Relaxed structures: Fm-3m Cu(111) on I4/mmm VNi3(112)

4 cells of Cu(111) on 1 of VNi3(112), with [1-21] along [11-1]; the film is strained by −1.1% and −2.4% in the plane and +1.2% along its normal. The learned potential PET-MAD placed the film on the substrate, for up to three pairs of terminations. DFT then relaxed up to 6 Å on each side of the interface, with the rest of the substrate held and the rest of the film rigid, and the same atoms of each slab alone.

The interface (Cu24Ni18V6), relaxed in r2SCAN+rVV10:
48
Lattice="4.325 0 0 0 4.9271 0 0 0 35.84" pbc="T T F"
Ni 1.639 0 6.71
Ni 3.796 1.215 6.734
Ni 3.796 3.714 6.735
V 1.658 2.464 6.794
V 3.041 0 8.68
Ni 0.896 1.237 8.739
Ni 3.06 2.464 8.711
Ni 0.896 3.687 8.739
Ni 0.129 0.001 10.743
Ni 2.299 1.23 10.736
Ni 2.299 3.695 10.737
V 0.136 2.463 10.757
V 1.522 4.926 12.732
Ni 3.686 1.232 12.764
Ni 1.532 2.463 12.751
Ni 3.686 3.695 12.764
Ni 2.914 0 14.79
Ni 0.77 1.234 14.767
V 2.948 2.463 14.819
Ni 0.77 3.692 14.767
V 0.015 0 16.709
Ni 2.18 1.236 16.8
Ni 0.004 2.463 16.801
Ni 2.18 3.691 16.8
Cu 1.433 0 18.875
Cu 3.593 1.238 18.859
Cu 1.437 2.463 18.85
Cu 3.593 3.689 18.859
Cu 2.848 0 20.938
Cu 0.677 1.235 20.934
Cu 0.677 3.692 20.934
Cu 2.835 2.464 20.953
Cu 4.277 0 23.019
Cu 2.109 1.229 23.016
Cu 4.274 2.464 23.023
Cu 2.109 3.698 23.016
Cu 1.37 0 25.101
Cu 3.533 1.231 25.101
Cu 1.37 2.463 25.101
Cu 3.533 3.695 25.101
Cu 0.638 1.225 27.154
Cu 2.801 2.456 27.154
Cu 0.638 3.688 27.154
Cu 2.801 4.92 27.154
Cu 2.072 1.225 29.209
Cu 4.234 2.457 29.209
Cu 2.072 3.688 29.209
Cu 4.234 4.92 29.209

The strained slab of Fm-3m Cu(111) alone (Cu24), relaxed in r2SCAN+rVV10:
24
Lattice="4.325 0 0 0 4.9271 0 0 0 24" pbc="T T F"
Cu 3.553 1.231 6.816
Cu 1.391 2.463 6.815
Cu 3.553 3.695 6.815
Cu 1.391 4.927 6.815
Cu 2.83 0 8.875
Cu 0.668 1.231 8.875
Cu 2.831 2.463 8.875
Cu 0.668 3.695 8.875
Cu 2.106 1.23 10.95
Cu 4.269 2.462 10.95
Cu 4.269 4.926 10.95
Cu 2.106 3.694 10.95
Cu 3.534 1.231 13.028
Cu 1.372 2.462 13.028
Cu 3.534 3.694 13.028
Cu 1.372 4.926 13.028
Cu 0.64 1.224 15.081
Cu 2.802 2.455 15.081
Cu 0.64 3.687 15.081
Cu 2.802 4.919 15.081
Cu 2.073 1.224 17.135
Cu 4.236 2.456 17.135
Cu 2.073 3.688 17.135
Cu 4.236 4.919 17.135
